Relaxed surfaces of AsSbCd (I212121)

Miller indices refer to the conventional cell with roughly a = 8.6 Å, b = 8.0 Å, c = 4.9 Å. A slab's termination, or an adsorbate's site, needn't be the most stable one. Unless it was free, the lattice is the bulk crystal's, which may come from another functional.

A (110) slab (12 As, 12 Cd and 12 Sb atoms), relaxed in r2SCAN with the first 14 atoms held:
36
Lattice="6.3998 0 0 2.6426 9.059 0 0 0 32.0102" pbc="T T F"
Cd 1.678 2.739 13.067
Cd 6.199 7.268 13.067
Sb 3.736 1.55 14.75
Sb 1.858 6.079 14.75
As 6.576 4.055 14.926
As 4.697 8.584 14.926
Cd 6.15 0.508 16.005
Cd 4.271 5.037 16.005
As 3.338 2.712 17.084
As 7.859 7.241 17.084
Sb 7.117 2.952 17.26
Sb 5.238 7.481 17.26
Cd 3.209 0.719 18.943
Cd 7.73 5.249 18.943
Cd 6.793 4.891 8.016
Sb 6.641 8.247 8.795
Sb 2.373 3.291 8.932
As 0.57 1.385 8.984
As 4.902 6.264 9.046
Cd 2.489 7.132 10.138
Cd 4.907 2.443 10.302
As 3.693 0.199 11.223
As 1.832 4.689 11.162
Sb 5.583 5.028 11.33
Sb 1.059 0.422 11.402
Sb 3.373 4.049 20.671
Sb 7.865 8.673 20.67
As 6.288 6.532 20.816
As 1.71 1.976 20.866
Cd 3.909 7.5 21.267
Cd 5.813 3.016 22.119
As 2.918 5.455 22.946
Sb 2.351 0.606 23.118
As 4.984 0.624 23.072
Sb 6.684 5.54 23.215
Cd 2.673 3.142 23.982

A (110) slab (12 As, 12 Cd and 12 Sb atoms), relaxed in r2SCAN:
36
Lattice="4.9036 0 0 0 11.8231 0 0 0 32.0102" pbc="T T F"
Cd 3.071 7.892 7.915
Sb 2.386 3.271 8.799
Sb 0.158 9.453 8.935
As 3.796 1.066 8.995
As 1.027 6.916 9.093
Cd 4.194 4.936 10.141
Cd 2.055 11.421 10.321
As 1.281 3.469 11.207
As 3.648 9.373 11.188
Sb 4.867 1.178 11.411
Sb 2.432 7.006 11.37
Cd 0.563 8.496 13.033
Cd 2.999 2.601 13.112
Sb 2.45 9.959 14.706
Sb 4.896 4.043 14.785
As 3.667 7.623 14.887
As 1.218 1.717 14.97
Cd 1.89 5.875 16.005
Cd 4.316 11.786 16.005
As 1.218 10.033 17.04
As 3.667 4.127 17.123
Sb 4.896 7.707 17.225
Sb 2.45 1.79 17.304
Cd 2.999 9.149 18.899
Cd 0.563 3.254 18.977
Sb 2.432 4.744 20.64
Sb 4.867 10.572 20.599
As 3.648 2.377 20.822
As 1.281 8.281 20.803
Cd 2.055 0.329 21.689
Cd 4.194 6.814 21.87
As 1.027 4.834 22.917
As 3.796 10.684 23.015
Sb 0.158 2.297 23.076
Sb 2.386 8.479 23.212
Cd 3.071 3.858 24.096

A (110) slab (6 As, 6 Cd and 6 Sb atoms), relaxed in r2SCAN with the first 6 atoms held:
18
Lattice="4.9036 0 0 2.4518 5.9115 0 0 0 30.3271" pbc="T T F"
Sb 4.904 4.045 13.067
As 1.226 1.716 13.243
Cd 6.791 5.875 14.322
As 3.678 4.122 15.401
Sb 2.452 1.793 15.577
Cd 5.469 3.239 17.26
As 3.792 1.24 7.266
Sb 2.541 3.517 7.29
Cd 4.478 5.429 8.285
Sb 4.919 1.223 9.641
As 6.154 3.598 9.571
Cd 3.016 2.578 11.325
Sb 2.39 4.844 18.904
As 3.705 2.58 19.255
Cd 1.801 0.855 19.965
As 6.005 5 21.25
Sb 4.954 2.576 21.601
Cd 3.359 4.815 22.639

A (110) slab (6 As, 6 Cd and 6 Sb atoms), relaxed in r2SCAN with the first 6 atoms held:
18
Lattice="4.9036 0 0 2.4518 5.9115 0 0 0 30.3271" pbc="T T F"
Sb 4.904 4.045 13.067
As 1.226 1.716 13.243
Cd 6.791 5.875 14.322
As 3.678 4.122 15.401
Sb 2.452 1.793 15.577
Cd 5.469 3.239 17.26
As 3.777 1.237 7.254
Sb 2.52 3.512 7.264
Cd 4.456 5.421 8.263
Sb 4.904 1.245 9.632
As 6.144 3.609 9.566
Cd 3.005 2.608 11.325
Sb 2.403 4.816 18.913
As 3.716 2.544 19.247
Cd 1.823 0.811 19.969
As 6.017 4.965 21.258
Sb 4.979 2.533 21.583
Cd 3.354 4.705 22.665

A (121) slab (10 As, 10 Cd and 10 Sb atoms), relaxed in r2SCAN with the first 9 atoms held:
30
Lattice="6.3998 0 0 -2.2263 9.1702 0 0 0 27.6223" pbc="T T F"
As 2.119 1.752 11.526
Cd 4.424 0.307 11.724
Sb 4.958 3.788 12.995
Cd -1.261 7.431 13.844
Sb 1.578 1.103 14.024
As 5.357 1.401 14.043
As 0.24 5.23 14.428
Cd 2.545 3.784 14.627
Sb 3.08 7.266 15.898
Sb -0.03 5.925 7.109
As 0.37 3.522 8.097
As 1.677 7.346 8.518
Cd 2.945 0.602 8.622
Sb 2.867 3.404 8.669
Cd 4.108 6.11 8.753
Sb 0.388 0.329 10.065
Cd 0.586 3.963 10.879
Sb 1.166 6.812 11.072
As -1.458 7.124 11.152
Cd 5.453 1.707 16.792
Sb -0.313 4.565 16.911
As 3.444 4.866 16.946
As -1.644 8.686 17.36
Cd 0.731 7.272 17.65
Sb 3.523 1.576 18.973
Cd 4.425 5.301 19.601
Cd 0.812 2.005 19.681
Sb 4.144 8.105 19.888
As 1.52 8.301 19.956
As 5 2.971 20.66

A (211) slab (10 As, 10 Cd and 10 Sb atoms), relaxed in r2SCAN with the first 9 atoms held:
30
Lattice="6.3998 0 0 -2.9902 8.799 0 0 0 27.94" pbc="T T F"
As 0.663 5.008 11.675
Cd 0.237 8.368 13.24
Sb -2.176 6.754 13.479
Sb -0.327 1.96 13.699
Cd 2.165 4.745 13.937
As 2.294 2.021 13.991
As 2.542 8.379 14.7
Cd 5.106 2.94 16.265
Sb 2.693 1.326 16.504
Sb 0.28 0.146 6.883
Sb -0.723 4.096 7.547
Cd 2.652 1.199 7.919
As 1.905 4.055 7.89
Cd 2.759 6.579 8.067
As 5.22 1.661 8.516
Cd -1.543 5.035 10.08
Sb 2.351 3.421 10.43
Sb 1.177 7.406 10.683
Cd 0.325 1.369 10.765
As 3.81 7.451 10.975
Sb 1.476 5.268 16.761
Cd -2.095 7.946 16.827
As 4.08 5.3 17.199
As 0.944 2.89 17.769
Cd 0.601 6.234 19.34
Cd 2.895 2.347 19.588
As -0.729 8.565 19.678
Sb 4.464 4.683 19.757
Sb 3.323 8.586 20.509
As 2.672 6.132 21.003

A (010) slab (16 As, 16 Cd and 16 Sb atoms), relaxed in r2SCAN with the first 24 atoms held:
48
Lattice="8.8014 0 0 0 9.8072 0 0 0 28.4822" pbc="T T F"
Sb 2.2 2.452 11.137
Sb 2.2 7.355 11.137
Cd 0 0.565 11.424
Cd 4.401 4.339 11.424
Cd 0 5.469 11.424
Cd 4.401 9.242 11.424
Sb 6.601 2.452 11.712
Sb 6.601 7.355 11.712
As 4.985 1.226 13.398
As 8.217 3.678 13.398
As 4.985 6.13 13.398
As 8.217 8.581 13.398
Sb 6.601 0 15.084
Sb 6.601 4.904 15.084
Cd 0 1.887 15.372
Cd 4.401 3.017 15.372
Cd 0 6.791 15.372
Cd 4.401 7.92 15.372
Sb 2.2 0 15.659
Sb 2.2 4.904 15.659
As 3.816 1.226 17.345
As 0.584 3.678 17.345
As 3.816 6.13 17.345
As 0.584 8.581 17.345
Sb 6.902 8.106 5.985
Cd 7.854 0.602 7.136
Cd 8.8 6.655 7.401
Sb 7.727 3.376 7.457
Cd 4.671 8.106 7.621
Sb 2.39 4.918 7.666
Sb 2.257 9.746 7.693
Cd 5.076 3.318 8.419
As 3.78 1.192 9.445
As 0.7 3.896 9.4
As 3.894 6.166 9.434
As 0.63 8.549 9.41
Sb 2.199 2.451 19.035
Sb 2.201 7.357 19.018
Cd 0.032 5.514 19.215
Cd 4.362 9.208 19.231
Cd 0.058 0.525 19.426
Sb 6.601 2.454 19.434
Cd 4.339 4.377 19.427
Sb 6.599 7.357 20.091
As 5.769 0.578 21.184
As 7.429 4.339 21.176
As 5.373 5.602 21.596
As 7.822 9.113 21.596
